Relaxed structures from a DFT study of HfCp(NMe2)3 adsorbed on amorphous SiO2 with 2.1 OSiMe3 and 2.1 OH per nm²

They can include metastable forms and reference structures, such as a clean host or a free molecule. Learned potentials proposed many of the starting structures, and made any amorphous part.

A slab (C20H59HfN3O60Si32), relaxed in r2SCAN+rVV10 with the first 34 atoms held:
175
Lattice="12.0481 0 0 -0.1842 12.0409 0 0 0 38" pbc="T T F"
H 6.495 8.504 5
H 1.397 2.37 5.221
H 5.891 4.253 5.189
H 11.44 11.547 5.236
O 0.269 11.591 5.618
O 0.771 2.226 5.933
O 8.161 3.645 6.092
H 10.633 4.226 6.212
Si 6.606 3.958 6.436
Si 6.571 8.685 6.449
Si 0.771 0.764 6.654
O 7.192 10.182 6.744
H 2.94 4.14 6.884
Si 9.444 3.98 7.027
O 5.941 2.668 7.147
O 7.549 7.546 7.092
O 5.076 8.57 7.086
O 2.237 0.405 7.21
O 6.488 5.182 7.481
O 9.145 0.083 7.704
O 11.695 0.874 7.784
O 9.067 5.368 7.81
O 3.884 10.753 7.875
O 9.703 2.679 7.951
Si 7.654 6.183 7.968
Si 7.948 10.878 8
Si 3.326 0.06 8.346
Si 10.2 1.178 8.301
Si 4.285 9.267 8.312
O 8.806 9.659 8.647
O 2.967 8.441 8.835
O 6.863 11.426 9.101
O 5.329 9.28 9.562
O 2.308 11.819 9.685
Si 3.01 4.296 8.332
O 3.011 5.892 8.461
O 4.473 1.162 8.661
Si 5.364 2.515 8.667
O 4.38 3.744 8.989
O 1.799 3.6 9.16
O 7.31 6.452 9.521
Si 2.852 7.02 9.576
O 6.535 2.619 9.801
O 10.34 1.098 9.907
Si 9.204 9.477 10.209
O 1.416 6.786 10.294
O 10.683 10.028 10.459
O 11.737 3.26 10.58
O 4.145 7.024 10.572
Si 1.306 3.317 10.682
O 9.014 7.968 10.72
Si 7.101 11.478 10.702
O 9.042 3.162 10.806
Si 10.457 2.349 10.945
Si 4.973 8.393 10.912
Si 7.602 2.43 11.01
Si 7.675 7.078 10.957
Si 2.013 0.296 11.137
O 7.936 0.851 11.069
O 8.175 10.351 11.104
O 1.98 1.927 11.22
O 0.327 11.827 11.368
O 6.414 7.97 11.518
O 1.713 4.576 11.652
O 5.849 11.272 11.706
Si 1.181 6.12 11.763
Si 11.415 10.608 11.777
O 3.973 9.242 11.855
O 7.996 5.974 12.072
O 0.241 9.353 12.298
O 2.772 11.628 12.255
O 10.725 1.812 12.438
O 11.72 6.132 12.36
O 7.081 2.759 12.514
O 1.951 7.192 12.731
O 10.321 11.23 12.823
Si 3.355 10.274 12.941
Si 1.139 8.486 13.337
H 7.944 10.23 13.362
Si 5.939 11.227 13.353
Si 10.282 0.679 13.497
Si 8.355 6.113 13.661
Si 7.334 1.827 13.839
O 9.716 6.995 13.808
O 6.191 0.694 13.898
O 8.73 1.007 13.854
Si 11.263 6.548 13.891
O 2.251 9.528 13.864
O 7.118 10.237 13.861
O 4.552 10.665 13.939
H 4.185 3.217 14.13
H 6.802 7.68 14.117
H 5.065 4.753 14.221
O 8.702 4.696 14.309
O 7.129 6.834 14.445
O 0.087 7.855 14.386
H 8.045 4.101 14.708
O 11.15 0.74 14.84
C 4.584 3.97 14.816
O 11.576 5.346 14.889
O 7.146 2.745 15.153
H 3.74 4.432 15.334
H 4.723 8.332 15.257
H 10.669 9.664 15.284
H 9.076 10.373 15.585
H 3.467 7.153 15.652
H 0.319 2.665 15.942
Si 5.786 3.24 16.032
C 10.092 10.278 15.978
C 4.363 7.657 16.052
H 1.162 11.173 16.148
H 4.741 0.998 16.22
H 1.76 3.65 16.189
H 5.125 6.892 16.21
Si 10.879 11.935 16.283
H 3.282 10.122 16.368
Si 11.752 4.982 16.497
H 7.336 7.86 16.529
C 0.753 3.451 16.563
H 2.104 8.833 16.625
H 9.546 3.88 16.747
H 6.925 5.325 16.674
C 5.099 1.757 16.918
H 10.008 9.727 16.919
C 0.575 11.733 16.881
H 1.254 0.65 17.044
H 9.044 1.114 17.01
H 1.546 6.578 16.992
H 9.453 5.603 17.107
C 2.988 9.321 17.062
H 6.822 10.428 17.09
C 6.432 4.513 17.214
C 10.067 4.706 17.232
H -0.029 7.331 17.249
N 4.06 8.368 17.275
C 0.535 6.402 17.368
C 10.013 0.88 17.463
C 7.386 8.315 17.507
H 5.862 1.304 17.556
H 4.262 2.047 17.56
H 0.845 3.073 17.585
H 10.486 1.822 17.746
H 5.63 4.959 17.809
C 7.118 9.674 17.807
H 0.601 11.172 17.818
H 7.16 4.078 17.903
H 2.686 9.775 18.005
H 10.133 4.493 18.303
H 9.823 0.305 18.373
H 0.612 6.194 18.439
C 7.728 7.664 18.713
H 7.962 6.616 18.818
H 4.691 11.275 18.817
Hf 5.274 8.376 18.925
H 3.005 6.564 19.02
H 3.713 4.953 19.244
C 7.302 9.861 19.197
C 3.632 5.964 19.68
H 7.162 10.784 19.741
H 3.192 11.461 19.724
C 7.672 8.616 19.76
C 4.225 11.084 19.789
N 4.938 6.58 19.852
N 4.255 9.675 20.117
H 5.911 4.757 20.304
H 4.748 11.698 20.54
H 3.111 5.853 20.643
C 5.757 5.766 20.72
H 7.868 8.43 20.806
H 6.736 6.217 20.88
C 3.603 9.411 21.38
H 2.549 9.727 21.36
H 3.635 8.346 21.609
H 5.285 5.634 21.705
H 4.084 9.954 22.21

A slab (C20H59HfN3O60Si32), relaxed in r2SCAN+rVV10 with the first 34 atoms held:
175
Lattice="12.0481 0 0 -0.1842 12.0409 0 0 0 38" pbc="T T F"
H 6.495 8.504 5
H 1.397 2.37 5.221
H 5.891 4.253 5.189
H 11.44 11.547 5.236
O 0.269 11.591 5.618
O 0.771 2.226 5.933
O 8.161 3.645 6.092
H 10.633 4.226 6.212
Si 6.606 3.958 6.436
Si 6.571 8.685 6.449
Si 0.771 0.764 6.654
O 7.192 10.182 6.744
H 2.94 4.14 6.884
Si 9.444 3.98 7.027
O 5.941 2.668 7.147
O 7.549 7.546 7.092
O 5.076 8.57 7.086
O 2.237 0.405 7.21
O 6.488 5.182 7.481
O 9.145 0.083 7.704
O 11.695 0.874 7.784
O 9.067 5.368 7.81
O 3.884 10.753 7.875
O 9.703 2.679 7.951
Si 7.654 6.183 7.968
Si 7.948 10.878 8
Si 3.326 0.06 8.346
Si 10.2 1.178 8.301
Si 4.285 9.267 8.312
O 8.806 9.659 8.647
O 2.967 8.441 8.835
O 6.863 11.426 9.101
O 5.329 9.28 9.562
O 2.308 11.819 9.685
Si 3.02 4.299 8.329
O 3.046 5.895 8.453
O 4.474 1.159 8.662
Si 5.365 2.511 8.663
O 4.382 3.737 8.994
O 1.803 3.611 9.153
O 7.32 6.426 9.528
Si 2.863 7.017 9.569
O 6.545 2.618 9.783
O 10.347 1.098 9.908
Si 9.209 9.479 10.212
O 1.416 6.763 10.26
O 10.675 10.054 10.498
O 11.742 3.27 10.567
O 4.141 7.035 10.583
Si 1.31 3.322 10.672
O 9.034 7.957 10.693
Si 7.108 11.463 10.72
O 9.048 3.165 10.786
Si 10.464 2.356 10.936
Si 7.69 7.08 10.95
Si 4.984 8.398 10.917
Si 7.609 2.431 10.989
Si 2.004 0.297 11.125
O 7.926 0.852 11.075
O 8.183 10.344 11.099
O 1.973 1.928 11.212
O 0.33 11.819 11.396
O 6.433 7.981 11.488
O 1.73 4.573 11.648
Si 1.194 6.117 11.739
Si 11.393 10.625 11.827
O 5.898 11.237 11.777
O 4.015 9.245 11.894
O 8.005 6.012 12.111
O 2.784 11.624 12.211
O 11.739 6.112 12.348
O 10.732 1.839 12.435
O 0.178 9.344 12.361
O 7.085 2.8 12.481
O 1.966 7.212 12.678
Si 3.358 10.292 12.938
O 10.364 11.286 12.912
Si 1.144 8.475 13.331
Si 5.926 11.255 13.424
Si 10.285 0.745 13.538
Si 8.321 6.368 13.68
Si 7.327 1.894 13.823
H 4.255 3.108 13.757
H 4.962 4.728 13.785
O 9.768 7.108 13.767
O 2.241 9.539 13.843
O 6.202 0.747 13.91
O 8.744 1.122 13.885
Si 11.267 6.537 13.867
H 7.127 8.261 13.939
O 7.054 10.272 14.026
O 4.486 10.767 13.97
H 1.925 0.527 14.07
O 7.187 7.353 14.279
C 4.509 3.951 14.407
O 0.172 7.765 14.41
O 8.488 5.067 14.587
H 7.89 4.309 14.685
H 3.573 4.351 14.806
O 11.106 0.9 14.905
O 11.447 5.296 14.86
H 7.026 10.177 15.033
C 1.882 0.847 15.11
H 2.017 1.931 15.117
O 7.084 2.88 15.084
H 5.153 8.258 15.126
H 11.574 10.058 15.157
H 3.409 8.111 15.378
H 9.028 9.548 15.447
H 2.733 0.393 15.622
H 4.466 6.709 15.618
C 4.391 7.797 15.75
Si 5.646 3.426 15.781
Si 0.274 0.336 15.883
C -0.053 10.529 16.045
H 8.334 11.813 16.043
H 4.809 1.135 16.2
H 0.923 10.075 16.234
H 1.499 3.661 16.344
H 6.538 5.685 16.342
H 8.333 8.185 16.314
H 10.295 2.918 16.367
C 8.593 9.24 16.407
Si 11.511 5.079 16.503
H 1.895 5.37 16.544
N 7.406 10.032 16.734
C 4.945 2.04 16.794
H 9.247 4.249 16.846
C 1.221 4.574 16.874
C 6.125 4.837 16.892
H 11.342 10.271 16.881
C 7.801 11.431 16.923
C 10.238 3.816 16.986
H 7.107 0.016 17.089
H 10.145 7.051 17.083
H 11.857 7.471 17.103
N 4.546 8.188 17.136
H 3.975 2.322 17.215
H 9.375 9.347 17.167
H 5.247 5.194 17.436
C 11.138 6.691 17.363
H 2.486 7.985 17.537
H 3.194 10.371 17.473
C 0.093 1.05 17.592
H 5.614 1.803 17.623
H 0.302 2.116 17.649
H 6.863 4.506 17.628
H 8.481 11.548 17.783
H 1.391 4.412 17.942
C 3.459 7.662 17.937
H 3.418 0.007 18.04
H 11.136 0.878 17.986
H 10.344 3.519 18.032
H 3.451 6.561 17.955
Hf 5.99 9.242 18.085
H 0.799 0.534 18.252
C 3.463 11.01 18.314
H 11.147 6.562 18.449
H 7.966 6.751 18.376
N 4.875 10.869 18.637
H 3.514 8.014 18.972
C 7.507 7.448 19.062
H 9.033 9.059 19.25
H 2.816 10.751 19.168
H 5.019 0.768 19.457
H 5.558 6.473 19.512
C 8.066 8.663 19.521
C 6.234 7.3 19.664
C 5.236 11.812 19.679
H 6.319 11.913 19.77
C 7.138 9.273 20.387
C 5.999 8.433 20.475
H 4.837 11.52 20.664
H 7.274 10.209 20.906
H 5.115 8.627 21.064

A slab (C20H59HfN3O60Si32), relaxed in r2SCAN+rVV10 with the first 34 atoms held:
175
Lattice="12.0481 0 0 -0.1842 12.0409 0 0 0 38" pbc="T T F"
H 6.495 8.504 5
H 1.397 2.37 5.221
H 5.891 4.253 5.189
H 11.44 11.547 5.236
O 0.269 11.591 5.618
O 0.771 2.226 5.933
O 8.161 3.645 6.092
H 10.633 4.226 6.212
Si 6.606 3.958 6.436
Si 6.571 8.685 6.449
Si 0.771 0.764 6.654
O 7.192 10.182 6.744
H 2.94 4.14 6.884
Si 9.444 3.98 7.027
O 5.941 2.668 7.147
O 7.549 7.546 7.092
O 5.076 8.57 7.086
O 2.237 0.405 7.21
O 6.488 5.182 7.481
O 9.145 0.083 7.704
O 11.695 0.874 7.784
O 9.067 5.368 7.81
O 3.884 10.753 7.875
O 9.703 2.679 7.951
Si 7.654 6.183 7.968
Si 7.948 10.878 8
Si 3.326 0.06 8.346
Si 10.2 1.178 8.301
Si 4.285 9.267 8.312
O 8.806 9.659 8.647
O 2.967 8.441 8.835
O 6.863 11.426 9.101
O 5.329 9.28 9.562
O 2.308 11.819 9.685
Si 3.01 4.297 8.332
O 3.012 5.893 8.461
O 4.473 1.162 8.661
Si 5.364 2.515 8.667
O 4.38 3.744 8.989
O 1.8 3.602 9.16
O 7.311 6.451 9.521
Si 2.852 7.02 9.577
O 6.535 2.619 9.801
O 10.342 1.1 9.907
Si 9.204 9.479 10.21
O 1.415 6.786 10.293
O 10.682 10.033 10.46
O 11.738 3.263 10.578
O 4.144 7.025 10.574
Si 1.306 3.32 10.682
O 9.016 7.969 10.719
Si 7.101 11.48 10.702
O 9.042 3.165 10.803
Si 10.458 2.352 10.943
Si 4.973 8.393 10.912
Si 7.603 2.432 11.009
Si 7.677 7.079 10.956
Si 2.014 0.298 11.136
O 7.939 0.853 11.068
O 8.173 10.352 11.105
O 1.98 1.93 11.218
O 0.328 11.829 11.371
O 6.415 7.971 11.516
O 1.714 4.578 11.652
O 5.85 11.278 11.707
Si 1.181 6.122 11.765
Si 11.415 10.611 11.78
O 3.976 9.245 11.856
O 8 5.977 12.073
O 0.237 9.354 12.299
O 2.776 11.633 12.253
O 10.725 1.817 12.436
O 11.723 6.132 12.365
O 7.082 2.761 12.512
O 1.952 7.196 12.729
O 10.322 11.236 12.826
Si 3.357 10.278 12.94
Si 1.14 8.49 13.336
H 7.946 10.235 13.366
Si 5.94 11.231 13.353
Si 10.284 0.687 13.498
Si 8.354 6.129 13.662
Si 7.335 1.832 13.839
O 9.719 7.007 13.807
O 6.194 0.697 13.902
O 8.732 1.014 13.855
Si 11.263 6.554 13.894
O 2.251 9.533 13.861
O 7.117 10.238 13.86
O 4.553 10.669 13.939
H 4.208 3.26 14.1
H 6.813 7.712 14.102
H 5.088 4.794 14.206
O 8.695 4.718 14.324
O 7.128 6.864 14.434
O 0.092 7.859 14.389
H 8.038 4.11 14.704
O 11.153 0.755 14.839
C 4.601 4.009 14.792
O 11.57 5.355 14.898
O 7.146 2.757 15.149
H 4.691 8.34 15.248
H 3.751 4.47 15.303
H 10.71 9.676 15.303
H 9.107 10.371 15.586
H 3.446 7.164 15.684
H 0.346 2.695 15.959
Si 5.788 3.273 16.019
C 10.121 10.289 15.987
C 4.344 7.681 16.061
H 1.182 11.224 16.145
H 4.721 1.042 16.21
H 1.775 3.696 16.214
H 5.113 6.924 16.227
H 3.264 10.155 16.345
Si 10.891 11.955 16.286
Si 11.751 5.005 16.51
H 7.323 7.921 16.492
C 0.768 3.486 16.583
H 2.088 8.871 16.635
H 6.935 5.356 16.656
H 9.553 3.888 16.756
C 5.084 1.8 16.907
H 10.035 9.744 16.932
C 0.59 11.772 16.882
H 9.044 1.113 17.018
H 1.524 6.628 16.991
H 6.77 10.496 16.983
H 1.258 0.694 17.051
H 9.449 5.609 17.121
C 2.978 9.365 17.055
C 6.442 4.545 17.198
C 10.068 4.717 17.244
H -0.059 7.359 17.256
N 4.052 8.417 17.273
C 0.518 6.439 17.373
C 10.019 0.895 17.465
H 5.842 1.342 17.549
H 4.247 2.099 17.546
C 7.38 8.408 17.455
H 0.858 3.11 17.605
H 10.483 1.845 17.738
C 7.091 9.77 17.717
H 5.643 4.992 17.796
H 0.623 11.205 17.816
H 7.171 4.109 17.885
H 2.686 9.834 17.994
H 10.136 4.501 18.315
H 9.844 0.324 18.381
H 0.604 6.234 18.444
C 7.753 7.8 18.674
H 8.01 6.76 18.806
H 4.659 11.363 18.782
Hf 5.289 8.465 18.901
H 3.066 6.561 18.999
C 7.292 10.003 19.098
H 3.828 4.983 19.285
H 7.144 10.939 19.615
C 3.707 6.005 19.684
C 7.696 8.782 19.692
H 3.178 11.534 19.72
N 4.989 6.672 19.845
C 4.217 11.171 19.765
N 4.272 9.764 20.098
H 6.033 4.897 20.333
H 4.749 11.795 20.502
H 3.182 5.908 20.647
C 5.836 5.905 20.731
H 7.912 8.633 20.74
H 6.794 6.398 20.89
C 3.65 9.501 21.376
H 2.594 9.811 21.378
H 3.691 8.436 21.608
H 5.362 5.77 21.716
H 4.146 10.047 22.194

A slab (C20H59HfN3O60Si32), relaxed in r2SCAN+rVV10 with the first 34 atoms held:
175
Lattice="12.0481 0 0 -0.1842 12.0409 0 0 0 38" pbc="T T F"
H 6.495 8.504 5
H 1.397 2.37 5.221
H 5.891 4.253 5.189
H 11.44 11.547 5.236
O 0.269 11.591 5.618
O 0.771 2.226 5.933
O 8.161 3.645 6.092
H 10.633 4.226 6.212
Si 6.606 3.958 6.436
Si 6.571 8.685 6.449
Si 0.771 0.764 6.654
O 7.192 10.182 6.744
H 2.94 4.14 6.884
Si 9.444 3.98 7.027
O 5.941 2.668 7.147
O 7.549 7.546 7.092
O 5.076 8.57 7.086
O 2.237 0.405 7.21
O 6.488 5.182 7.481
O 9.145 0.083 7.704
O 11.695 0.874 7.784
O 9.067 5.368 7.81
O 3.884 10.753 7.875
O 9.703 2.679 7.951
Si 7.654 6.183 7.968
Si 7.948 10.878 8
Si 3.326 0.06 8.346
Si 10.2 1.178 8.301
Si 4.285 9.267 8.312
O 8.806 9.659 8.647
O 2.967 8.441 8.835
O 6.863 11.426 9.101
O 5.329 9.28 9.562
O 2.308 11.819 9.685
Si 3.019 4.298 8.329
O 3.042 5.894 8.455
O 4.473 1.16 8.662
Si 5.365 2.511 8.663
O 4.382 3.738 8.993
O 1.802 3.609 9.153
O 7.32 6.427 9.528
Si 2.862 7.018 9.57
O 6.545 2.62 9.781
O 10.347 1.098 9.908
Si 9.208 9.48 10.212
O 1.416 6.766 10.263
O 10.675 10.055 10.496
O 11.742 3.269 10.57
O 4.141 7.035 10.582
Si 1.31 3.322 10.673
O 9.033 7.958 10.695
Si 7.108 11.463 10.719
O 9.049 3.164 10.787
Si 10.465 2.355 10.937
Si 4.984 8.398 10.917
Si 7.609 2.432 10.988
Si 7.69 7.08 10.951
Si 2.004 0.298 11.124
O 7.925 0.853 11.074
O 8.184 10.345 11.099
O 1.974 1.929 11.212
O 0.33 11.82 11.393
O 6.432 7.981 11.489
O 1.731 4.574 11.647
Si 1.195 6.117 11.741
Si 11.395 10.624 11.825
O 5.895 11.236 11.774
O 4.012 9.245 11.892
O 8.005 6.014 12.113
O 2.784 11.626 12.212
O 10.733 1.836 12.435
O 11.741 6.111 12.352
O 0.183 9.343 12.353
O 7.085 2.802 12.479
O 1.967 7.212 12.682
Si 3.358 10.294 12.937
O 10.366 11.283 12.912
Si 1.144 8.477 13.329
Si 5.925 11.255 13.422
Si 10.282 0.741 13.538
H 4.253 3.094 13.741
Si 8.322 6.365 13.682
Si 7.325 1.893 13.819
H 4.96 4.715 13.765
O 9.769 7.105 13.771
O 2.24 9.542 13.842
O 6.199 0.748 13.904
O 8.74 1.117 13.878
Si 11.269 6.539 13.87
H 7.126 8.255 13.944
O 7.054 10.273 14.022
O 4.485 10.767 13.969
H 1.924 0.519 14.072
O 7.189 7.349 14.287
C 4.505 3.939 14.388
O 0.169 7.773 14.408
O 8.491 5.061 14.585
H 7.891 4.305 14.688
H 3.568 4.341 14.784
O 11.095 0.894 14.91
O 11.457 5.302 14.867
H 7.03 10.18 15.031
C 1.871 0.871 15.102
H 1.979 1.957 15.074
O 7.082 2.878 15.081
H 5.143 8.258 15.113
H 11.585 10.058 15.176
H 3.401 8.132 15.385
H 9.048 9.591 15.438
H 2.731 0.454 15.63
H 4.444 6.719 15.619
C 4.383 7.809 15.748
Si 5.638 3.421 15.769
Si 0.272 0.345 15.884
H 8.326 11.835 16.036
C -0.03 10.537 16.054
H 4.81 1.128 16.193
H 0.955 10.095 16.223
H 6.516 5.687 16.327
H 8.367 8.211 16.288
H 10.289 2.944 16.383
H 1.506 3.662 16.36
C 8.615 9.267 16.393
Si 11.525 5.094 16.511
H 1.909 5.369 16.549
N 7.419 10.043 16.726
C 4.938 2.037 16.783
H 9.254 4.285 16.863
C 1.231 4.579 16.884
C 6.105 4.838 16.876
H 11.386 10.272 16.904
C 7.799 11.447 16.917
C 10.242 3.843 17.001
H 7.099 0.022 17.086
H 10.187 7.095 17.061
H 11.906 7.479 17.112
N 4.556 8.202 17.13
H 3.965 2.316 17.197
H 9.394 9.374 17.157
H 5.22 5.189 17.413
C 11.167 6.715 17.361
H 3.208 10.39 17.516
C 0.088 1.062 17.592
H 5.604 1.807 17.617
H 0.286 2.13 17.647
H 6.84 4.514 17.618
H 2.499 8.014 17.556
H 8.48 11.57 17.775
C 3.475 7.683 17.945
H 11.134 0.88 17.987
H 10.347 3.548 18.047
H 1.4 4.424 17.953
H 3.459 6.582 17.961
H 3.455 0.025 18.084
Hf 6.011 9.242 18.079
H 0.8 0.554 18.252
H 8.041 6.79 18.318
H 11.152 6.588 18.447
C 3.496 11.025 18.353
N 4.912 10.872 18.653
C 7.561 7.457 19.019
H 3.545 8.033 18.979
H 2.86 10.771 19.218
H 9.046 9.1 19.261
H 5.633 6.425 19.427
H 5.095 0.773 19.468
C 8.088 8.673 19.515
C 6.289 7.262 19.607
C 5.3 11.811 19.689
H 6.385 11.895 19.766
C 6.021 8.367 20.447
C 7.139 9.236 20.392
H 4.907 11.527 20.679
H 7.247 10.16 20.937
H 5.128 8.522 21.035
